Relaxed crystal structures

AgCN (R3m), relaxed in r2SCAN:
{"group": "R3m", "cell": {"a": 6.01, "c": 5.241}, "sites": [["Ag", "3a", 0, 0, 0], ["C", "3a", 0, 0, 0.3852], ["N", "3a", 0, 0, 0.6065]]}
